Relaxed surfaces of TaTi2N3 (P63/mmc)

Miller indices refer to the conventional cell with roughly a = 3.0 Å, c = 15.3 Å. A slab's termination, or an adsorbate's site, needn't be the most stable one. Unless it was free, the lattice is the bulk crystal's, which may come from another functional.

A (10-10) slab (24 N, 8 Ta and 16 Ti atoms), relaxed in r2SCAN:
48
Lattice="2.9832 0 0 0 15.3448 0 0 0 27.8174" pbc="T T F"
Ta 0 11.509 7.749
N 1.492 10.147 8.372
N 1.492 12.87 8.372
Ti 0 8.951 9.354
Ti 0 14.067 9.354
N 1.492 0.022 9.972
N 1.492 7.651 9.972
Ta 1.492 11.509 10.19
Ti 0 1.097 10.944
Ti 0 6.575 10.944
N 0 10.168 10.991
N 0 12.849 10.991
N 1.492 2.449 11.674
N 1.492 5.223 11.674
Ti 1.492 8.852 11.793
Ti 1.492 14.165 11.793
Ta 0 3.836 12.444
N 0 0.002 12.635
N 0 7.671 12.635
Ta 0 11.509 12.769
Ti 1.492 1.199 13.456
Ti 1.492 6.473 13.456
N 1.492 10.174 13.578
N 1.492 12.843 13.578
N 0 2.502 14.239
N 0 5.171 14.239
Ti 0 8.872 14.361
Ti 0 14.146 14.361
Ta 1.492 3.836 15.048
N 1.492 7.674 15.183
N 1.492 15.343 15.183
Ta 1.492 11.509 15.374
Ti 0 1.18 16.024
Ti 0 6.493 16.024
N 0 10.121 16.144
N 0 12.896 16.144
N 1.492 2.496 16.826
N 1.492 5.176 16.826
Ti 1.492 8.77 16.874
Ti 1.492 14.247 16.874
Ta 0 3.836 17.628
N 0 7.694 17.845
N 0 15.323 17.845
Ti 1.492 1.278 18.463
Ti 1.492 6.394 18.463
N 0 2.475 19.445
N 0 5.198 19.445
Ta 1.492 3.836 20.069

A (10-11) slab (30 N, 10 Ta and 20 Ti atoms), relaxed in r2SCAN with the first 34 atoms held:
60
Lattice="2.9832 0 0 1.4916 15.5607 0 0 0 30.3859" pbc="T T F"
N 2.983 1.306 11.672
N 2.983 3.973 12.121
N 1.492 9.015 12.096
N 2.983 14.274 12.108
N 1.492 11.682 12.545
Ta 1.492 2.496 12.745
Ti 2.983 7.584 12.729
Ti 1.492 15.293 13.153
N 1.492 6.279 13.382
Ti 2.983 12.826 13.611
Ti 2.983 4.974 14.036
Ta 1.492 10.062 14.019
N 1.492 0.877 14.219
N 2.983 8.586 14.644
N 1.492 3.544 14.668
N 1.492 13.845 14.656
N 2.983 11.253 15.093
Ta 2.983 2.067 15.293
Ti 1.492 7.155 15.276
Ti 2.983 14.864 15.701
N 2.983 5.85 15.93
Ti 1.492 12.397 16.159
Ti 1.492 4.545 16.583
Ta 2.983 9.633 16.567
N 2.983 0.448 16.767
N 2.983 3.115 17.216
N 1.492 8.157 17.192
N 2.983 13.416 17.204
N 1.492 10.824 17.641
Ta 1.492 1.638 17.841
Ti 2.983 6.726 17.824
Ti 1.492 14.435 18.249
N 1.492 5.421 18.478
Ti 2.983 11.968 18.706
N 1.492 12.512 7.76
Ti 2.983 13.424 8.572
Ta 1.492 10.913 9.06
N 2.983 9.424 9.489
N 1.492 14.735 9.582
N 2.983 12.098 10.077
Ti 1.492 8.093 10.295
Ti 1.492 0.111 10.699
N 2.983 6.695 10.757
Ti 1.492 13.252 11.114
Ta 2.983 10.486 11.509
Ti 1.492 5.43 11.575
Ta 1.492 9.112 19.037
Ti 2.983 4.125 19.11
N 1.492 0.019 19.313
N 1.492 2.698 19.762
N 2.983 7.738 19.82
N 1.492 12.951 19.824
Ta 2.983 1.224 20.342
Ti 1.492 6.292 20.287
Ti 2.983 14.091 20.681
N 2.983 5.016 21.094
Ti 1.492 3.632 21.541
N 1.492 15.136 21.873
N 2.983 2.282 22.325
Ta 1.492 0.827 22.719

A (20-21) slab (48 N, 16 Ta and 32 Ti atoms), relaxed in r2SCAN with the first 49 atoms held:
96
Lattice="2.9832 0 0 1.4916 30.7981 0 0 0 28.7311" pbc="T T F"
Ti 2.983 21.473 11.749
Ta 2.983 3.389 11.955
Ti 1.492 13.755 11.964
N 2.983 25.122 12.056
N 2.983 7.212 12.277
N 1.492 17.405 12.271
N 2.983 27.817 12.283
N 1.492 20.1 12.498
Ti 1.492 0.669 12.59
Ta 2.983 11.035 12.599
Ti 1.492 23.749 12.805
N 2.983 14.857 12.921
Ti 1.492 5.965 13.036
Ta 2.983 18.68 13.242
N 1.492 9.615 13.343
Ti 1.492 29.046 13.251
N 2.983 1.897 13.558
N 1.492 12.31 13.57
N 2.983 22.503 13.564
N 2.983 4.592 13.785
Ti 1.492 15.959 13.878
Ta 2.983 26.325 13.886
Ti 2.983 8.242 14.092
N 2.983 30.148 14.208
Ti 1.492 21.256 14.323
Ta 1.492 3.173 14.53
Ti 2.983 13.538 14.538
N 1.492 24.906 14.631
N 2.983 17.188 14.845
N 1.492 6.995 14.851
N 1.492 27.601 14.858
N 2.983 19.883 15.072
Ti 2.983 0.452 15.165
Ta 1.492 10.818 15.173
Ti 2.983 23.533 15.379
N 1.492 14.641 15.495
Ti 2.983 5.749 15.611
Ta 1.492 18.463 15.817
Ti 2.983 28.829 15.825
N 2.983 9.398 15.918
N 1.492 1.681 16.132
N 2.983 12.093 16.145
N 1.492 22.286 16.139
N 1.492 4.376 16.359
Ti 2.983 15.743 16.452
Ta 1.492 26.109 16.46
Ti 1.492 8.025 16.666
N 1.492 29.931 16.782
Ti 2.983 21.039 16.898
Ta 2.983 11.441 7.671
N 1.492 10.021 8.185
N 1.492 12.759 8.417
Ta 2.983 26.734 8.954
Ti 2.983 8.728 9.074
Ti 2.983 13.895 9.514
N 1.492 25.315 9.468
N 1.492 7.378 9.625
N 1.492 28.046 9.694
Ta 1.492 11.239 10.075
N 1.492 15.135 10.273
Ti 2.983 24.012 10.36
Ti 2.983 6.181 10.531
N 2.983 9.818 10.772
Ti 2.983 29.181 10.789
N 1.492 22.653 10.882
N 2.983 12.522 10.998
N 1.492 4.76 11.134
Ti 2.983 16.127 11.365
Ta 1.492 26.536 11.362
Ti 1.492 8.435 11.519
N 1.492 30.382 11.572
Ti 1.492 13.369 17.048
Ta 2.983 2.955 17.058
N 2.983 24.659 17.18
N 1.492 16.969 17.417
N 2.983 27.4 17.429
N 2.983 6.822 17.53
N 1.492 19.667 17.646
Ti 1.492 0.226 17.703
Ti 1.492 23.267 17.884
Ti 1.492 5.462 18.077
N 2.983 14.36 18.141
Ta 2.983 18.248 18.34
Ti 1.492 28.656 18.315
N 2.983 1.471 18.631
N 2.983 22.113 18.798
Ti 1.492 15.599 18.904
N 2.983 4.181 18.997
Ti 1.492 20.764 19.341
N 2.983 29.678 19.357
Ta 1.492 2.737 19.536
N 2.983 16.73 20.002
Ti 2.983 0.266 20.232
N 2.983 19.465 20.234
Ta 1.492 18.044 20.746
N 1.492 1.268 20.962

A (10-12) slab (30 N, 10 Ta and 20 Ti atoms), relaxed in r2SCAN:
60
Lattice="2.9832 0 0 0 16.1914 0 0 0 29.5435" pbc="T T F"
N 1.492 11.779 7.743
Ti 0 12.562 8.679
Ta 1.492 10.033 8.817
N 0 8.506 9.006
Ti 1.492 7.083 9.585
N 0 5.637 9.817
N 1.492 13.719 9.844
N 0 11.048 10.004
Ti 1.492 4.247 10.397
N 0 2.735 10.606
Ti 0 14.598 10.943
Ta 1.492 1.25 11.152
Ta 0 9.237 11.181
Ti 1.492 12.044 11.199
N 1.492 7.681 11.504
Ti 0 6.17 11.921
N 1.492 15.546 12.228
N 1.492 4.788 12.342
N 0 12.958 12.293
N 1.492 10.249 12.404
Ti 0 3.393 12.708
N 1.492 1.897 13.143
Ta 0 0.332 13.504
Ti 1.492 13.777 13.47
Ta 1.492 8.416 13.603
Ti 0 11.236 13.605
N 0 6.875 13.966
Ti 1.492 5.361 14.323
N 0 14.702 14.723
N 0 3.973 14.772
N 0 9.436 14.82
N 1.492 12.069 14.772
Ti 1.492 2.586 15.22
N 0 1.072 15.578
Ti 0 12.902 15.939
Ta 1.492 15.722 15.941
Ta 0 7.615 16.039
Ti 1.492 10.361 16.074
N 1.492 6.05 16.401
Ti 0 4.554 16.836
N 1.492 13.889 17.14
N 1.492 3.159 17.202
N 1.492 8.593 17.316
N 0 11.181 17.25
Ti 0 1.777 17.622
N 1.492 0.266 18.039
Ti 1.492 12.094 18.345
Ta 1.492 6.697 18.392
Ta 0 14.901 18.363
Ti 0 9.54 18.6
N 0 5.212 18.938
Ti 1.492 3.7 19.147
N 0 13.09 19.54
N 0 2.31 19.727
N 1.492 10.419 19.699
Ti 1.492 0.864 19.958
N 0 15.633 20.538
Ta 1.492 14.105 20.727
Ti 0 11.576 20.864
N 1.492 12.359 21.801
